Relaxed structures: Fm-3m CaF2(110) on I41/a CaMoO4(001)

4 cells of CaF2(110) on 3 of CaMoO4(001), with [1-10] along [110]; the film is strained by +1.8% and −4.0% in the plane and +1.6% along its normal. The learned potential PET-MAD placed the film on the substrate, for up to three pairs of terminations. DFT then relaxed up to 6 Å on each side of the interface, with the rest of the substrate held and the rest of the film rigid, and the same atoms of each slab alone.

The interface (61 Ca, 80 F, 21 Mo and 84 O atoms), relaxed in r2SCAN+rVV10:
246
Lattice="5.2092 5.2092 0 -10.4184 5.2092 0 0 0 51.84" pbc="T T F"
O -0.882 1.164 6.684
O -4.334 4.057 6.682
O 0.876 4.057 6.682
O -6.092 6.373 6.684
O -0.882 6.373 6.684
O -4.334 9.266 6.682
Mo -0.004 0.004 7.657
Ca -2.607 2.605 7.71
Ca 2.602 2.605 7.71
Mo -5.213 5.213 7.657
Mo -0.004 5.213 7.657
Ca -2.608 7.814 7.71
O -6.495 4.317 8.56
O -1.286 4.317 8.56
O 3.923 4.317 8.56
O -9.135 6.103 8.561
O -3.926 6.103 8.561
O 1.283 6.103 8.561
O -1.254 1.758 9.496
O -3.954 3.451 9.499
O 1.255 3.451 9.499
O -6.463 6.967 9.496
O -1.254 6.967 9.496
O -3.954 8.66 9.499
Mo -5.209 2.604 10.438
Mo 0 2.604 10.438
Ca -7.816 5.21 10.434
Ca -2.607 5.21 10.434
Ca 2.603 5.21 10.434
Mo -5.209 7.814 10.438
O 0.802 1.357 11.41
O -6.012 3.852 11.41
O -0.803 3.852 11.41
O -4.407 6.566 11.41
O 0.802 6.566 11.41
O -6.012 9.061 11.41
O -1.805 1.343 12.319
O -3.404 3.867 12.319
O 1.805 3.867 12.319
O -7.015 6.552 12.319
O -1.805 6.552 12.319
O -3.404 9.076 12.319
Ca 0 0 13.287
Mo -2.605 2.605 13.287
Mo 2.605 2.605 13.287
Ca -5.209 5.209 13.287
Ca 0 5.209 13.287
Mo -2.605 7.814 13.287
O 1.343 1.805 14.255
O -6.552 3.404 14.255
O -1.343 3.404 14.255
O -3.867 7.015 14.255
O 1.343 7.015 14.255
O -6.552 8.613 14.255
O -1.343 0.799 15.146
O -3.867 4.41 15.146
O 1.343 4.41 15.146
O -6.552 6.008 15.146
O -1.343 6.008 15.146
O -3.866 9.619 15.146
Ca -5.209 2.605 16.113
Ca 0 2.605 16.113
Mo -7.814 5.209 16.113
Mo -2.605 5.209 16.113
Mo 2.605 5.209 16.113
Ca -5.209 7.814 16.113
O -7.015 3.947 17.081
O -1.805 3.947 17.081
O 3.404 3.947 17.081
O -8.613 6.471 17.081
O -3.404 6.471 17.081
O 1.805 6.471 17.081
O -0.799 1.262 17.972
O -4.41 3.947 17.972
O 0.799 3.947 17.972
O -6.008 6.471 17.972
O -0.799 6.471 17.972
O -4.41 9.156 17.972
Mo 0 0 18.94
Ca -2.605 2.605 18.94
Ca 2.605 2.605 18.94
Mo -5.209 5.209 18.94
Mo 0 5.209 18.94
Ca -2.605 7.814 18.94
O -6.471 4.41 19.908
O -1.262 4.41 19.908
O 3.947 4.41 19.908
O -9.157 6.008 19.908
O -3.947 6.008 19.908
O 1.262 6.008 19.908
O -1.24 1.805 20.818
O -3.972 3.406 20.804
O 1.232 3.425 20.784
O -6.459 6.999 20.809
O -1.234 7.007 20.796
O -3.967 8.617 20.813
Mo 0.006 2.622 21.782
Ca -7.815 5.191 21.766
Ca -2.615 5.194 21.764
Ca 2.609 5.25 21.765
Mo -5.214 7.806 21.78
Mo -0.004 7.815 21.79
O 0.865 1.368 22.727
O -0.873 3.828 22.75
O -6.071 3.858 22.726
O -4.379 6.571 22.749
O 0.863 6.587 22.749
O -6.084 9.034 22.741
O 1.668 3.91 23.498
O -1.693 6.518 23.536
O -3.507 3.921 23.614
O -6.959 6.514 23.643
O -3.487 9.065 23.647
O -1.739 1.294 23.713
Mo 2.539 2.641 24.402
Mo -2.638 2.631 24.528
Mo -2.569 7.763 24.481
Ca -5.233 5.21 24.628
Ca -0.022 5.229 24.647
Ca -5.178 10.386 24.569
O 1.326 1.866 25.409
O -6.785 8.768 25.424
O -6.566 3.36 25.458
O -1.539 3.528 25.541
O -3.621 6.81 25.511
O 1.354 7.079 25.54
F -0.701 5.819 26.715
F -4.569 9.857 26.745
F -4.98 4.97 26.934
Ca -5.335 2.714 27.458
Ca -2.772 5.395 27.514
F -1.164 1.122 27.564
F 1.458 3.815 27.611
Ca 1.104 1.52 27.672
Ca 3.746 4.069 27.676
F -7.053 7.018 27.684
F -3.22 3.261 27.877
F -2.321 7.562 27.856
Ca -2.109 2.112 29.4
F -1.629 4.524 29.424
F -8.388 5.558 29.444
Ca -6.031 6.022 29.417
F 0.723 6.842 29.406
F -5.536 8.371 29.436
F -6.163 3.792 29.474
F -3.794 6.188 29.474
F 0.195 2.375 29.578
Ca 0.602 4.622 29.568
F 2.863 5.004 29.591
Ca -3.27 8.503 29.561
Ca -5.279 2.708 31.404
F -2.999 3.01 31.364
Ca -2.694 5.291 31.41
F -6.919 6.926 31.357
F -2.353 7.574 31.412
F -1.077 1.089 31.477
Ca 1.194 1.38 31.462
F 1.548 3.667 31.47
Ca 3.839 4.022 31.463
F -4.992 5.005 31.487
F -0.379 5.607 31.492
F -4.278 9.495 31.487
Ca -2.032 2.042 33.385
F 0.265 2.351 33.384
F -6.247 3.653 33.384
F -1.723 4.339 33.384
Ca 0.573 4.646 33.385
F 2.87 4.955 33.384
F -8.235 5.641 33.384
Ca -5.939 5.949 33.385
F -3.642 6.258 33.384
F 0.881 6.944 33.384
F -5.63 8.246 33.384
Ca -3.334 8.553 33.385
F -1.072 1.083 35.334
Ca 1.224 1.391 35.334
Ca -5.287 2.693 35.334
F -2.991 3.002 35.334
F 1.532 3.688 35.334
Ca 3.829 3.995 35.334
F -4.979 4.99 35.334
Ca -2.683 5.298 35.334
F -0.386 5.606 35.334
F -6.898 6.909 35.334
F -2.375 7.595 35.334
F -4.293 9.513 35.334
Ca -2.032 2.042 37.284
F 0.265 2.351 37.283
F -6.247 3.653 37.283
F -1.723 4.339 37.283
Ca 0.573 4.646 37.284
F 2.87 4.955 37.283
F -8.235 5.641 37.283
Ca -5.939 5.949 37.284
F -3.642 6.258 37.283
F 0.881 6.944 37.283
F -5.63 8.246 37.283
Ca -3.334 8.553 37.284
F -1.072 1.083 39.233
Ca 1.224 1.391 39.234
Ca -5.287 2.693 39.234
F -2.991 3.002 39.233
F 1.532 3.688 39.233
Ca 3.829 3.995 39.234
F -4.979 4.99 39.233
Ca -2.683 5.298 39.234
F -0.386 5.606 39.233
F -6.898 6.909 39.233
F -2.375 7.595 39.233
F -4.293 9.513 39.233
Ca -2.031 2.041 41.16
F 0.268 2.348 41.191
F -6.243 3.65 41.191
F -1.722 4.339 41.191
Ca 0.574 4.645 41.16
F 2.873 4.953 41.191
F -8.234 5.642 41.191
Ca -5.938 5.947 41.16
F -3.639 6.255 41.191
F 0.882 6.944 41.191
F -5.629 8.246 41.191
Ca -3.333 8.552 41.16
F -1.065 1.079 43.107
F -2.994 3.008 43.109
F 1.54 3.683 43.107
F -4.972 4.986 43.107
F -0.39 5.612 43.109
F -6.901 6.914 43.109
F -2.367 7.59 43.107
F -4.296 9.519 43.109
Ca 1.226 1.39 43.221
Ca -5.285 2.692 43.221
Ca 3.831 3.995 43.221
Ca -2.681 5.297 43.221
Ca -2.026 2.041 44.905
Ca 0.579 4.646 44.905
Ca -5.933 5.948 44.905
Ca -3.328 8.553 44.905
F 0.214 2.406 45.107
F -6.297 3.708 45.107
F -1.659 4.281 45.108
F 2.819 5.011 45.107
F -8.171 5.583 45.108
F -3.693 6.313 45.107
F 0.945 6.885 45.108
F -5.566 8.188 45.108

The strained slab of Fm-3m CaF2(110) alone (40 Ca and 80 F atoms), relaxed in r2SCAN+rVV10:
120
Lattice="5.2092 5.2092 0 -10.4184 5.2092 0 0 0 30.72" pbc="T T F"
F -1.022 1.033 6.581
F -3.048 3.059 6.581
F 1.582 3.638 6.581
F -4.929 4.94 6.581
F -0.444 5.664 6.581
F -6.955 6.966 6.581
F -2.325 7.545 6.581
F -4.351 9.571 6.581
Ca 1.22 1.395 6.769
Ca -5.291 2.698 6.769
Ca 3.825 4 6.769
Ca -2.687 5.302 6.769
Ca -2.037 2.046 8.46
Ca 0.568 4.651 8.46
Ca -5.944 5.953 8.46
Ca -3.339 8.558 8.46
F 0.253 2.362 8.569
F -6.258 3.664 8.569
F -1.722 4.337 8.57
F 2.858 4.966 8.569
F -8.234 5.639 8.57
F -3.654 6.269 8.569
F 0.882 6.942 8.57
F -5.629 8.244 8.57
F -1.08 1.089 10.482
Ca 1.217 1.396 10.518
Ca -5.294 2.698 10.518
F -2.997 3.006 10.482
F 1.525 3.693 10.482
Ca 3.822 4 10.518
F -4.987 4.996 10.482
Ca -2.69 5.302 10.518
F -0.392 5.61 10.482
F -6.904 6.912 10.482
F -2.382 7.6 10.482
F -4.299 9.517 10.482
Ca -2.04 2.046 12.436
F 0.256 2.356 12.435
F -6.255 3.658 12.435
F -1.732 4.344 12.435
Ca 0.564 4.651 12.436
F 2.861 4.96 12.435
F -8.243 5.646 12.435
Ca -5.947 5.953 12.436
F -3.65 6.262 12.435
F 0.873 6.948 12.435
F -5.639 8.251 12.435
Ca -3.343 8.558 12.436
F -1.081 1.088 14.385
Ca 1.216 1.395 14.386
Ca -5.296 2.698 14.386
F -2.999 3.007 14.385
F 1.524 3.693 14.385
Ca 3.82 4 14.386
F -4.988 4.995 14.385
Ca -2.691 5.302 14.386
F -0.395 5.611 14.385
F -6.906 6.914 14.385
F -2.383 7.6 14.385
F -4.302 9.518 14.385
Ca -2.04 2.046 16.335
F 0.256 2.356 16.334
F -6.255 3.658 16.334
F -1.732 4.344 16.335
Ca 0.564 4.651 16.335
F 2.861 4.96 16.334
F -8.243 5.646 16.335
Ca -5.947 5.953 16.335
F -3.65 6.262 16.334
F 0.873 6.948 16.335
F -5.639 8.251 16.335
Ca -3.343 8.558 16.335
F -1.081 1.088 18.284
Ca 1.216 1.395 18.285
Ca -5.296 2.698 18.285
F -2.999 3.007 18.284
F 1.524 3.693 18.284
Ca 3.82 4 18.285
F -4.988 4.995 18.284
Ca -2.691 5.302 18.285
F -0.395 5.611 18.284
F -6.906 6.914 18.284
F -2.383 7.6 18.284
F -4.302 9.518 18.284
Ca -2.039 2.045 20.211
F 0.26 2.353 20.242
F -6.252 3.655 20.242
F -1.731 4.344 20.242
Ca 0.566 4.65 20.211
F 2.864 4.957 20.242
F -8.242 5.646 20.242
Ca -5.946 5.952 20.211
F -3.647 6.26 20.242
F 0.874 6.949 20.242
F -5.638 8.251 20.242
Ca -3.341 8.557 20.211
F -1.073 1.083 22.158
F -3.003 3.012 22.16
F 1.531 3.688 22.158
F -4.98 4.99 22.158
F -0.398 5.617 22.16
F -6.91 6.919 22.16
F -2.376 7.595 22.158
F -4.305 9.524 22.16
Ca 1.218 1.395 22.272
Ca -5.293 2.697 22.272
Ca 3.822 3.999 22.272
Ca -2.689 5.302 22.272
Ca -2.034 2.046 23.956
Ca 0.57 4.651 23.956
Ca -5.941 5.953 23.956
Ca -3.337 8.557 23.956
F 0.206 2.411 24.158
F -6.306 3.713 24.158
F -1.668 4.285 24.159
F 2.81 5.015 24.158
F -8.179 5.588 24.159
F -3.701 6.317 24.158
F 0.937 6.89 24.159
F -5.575 8.192 24.159
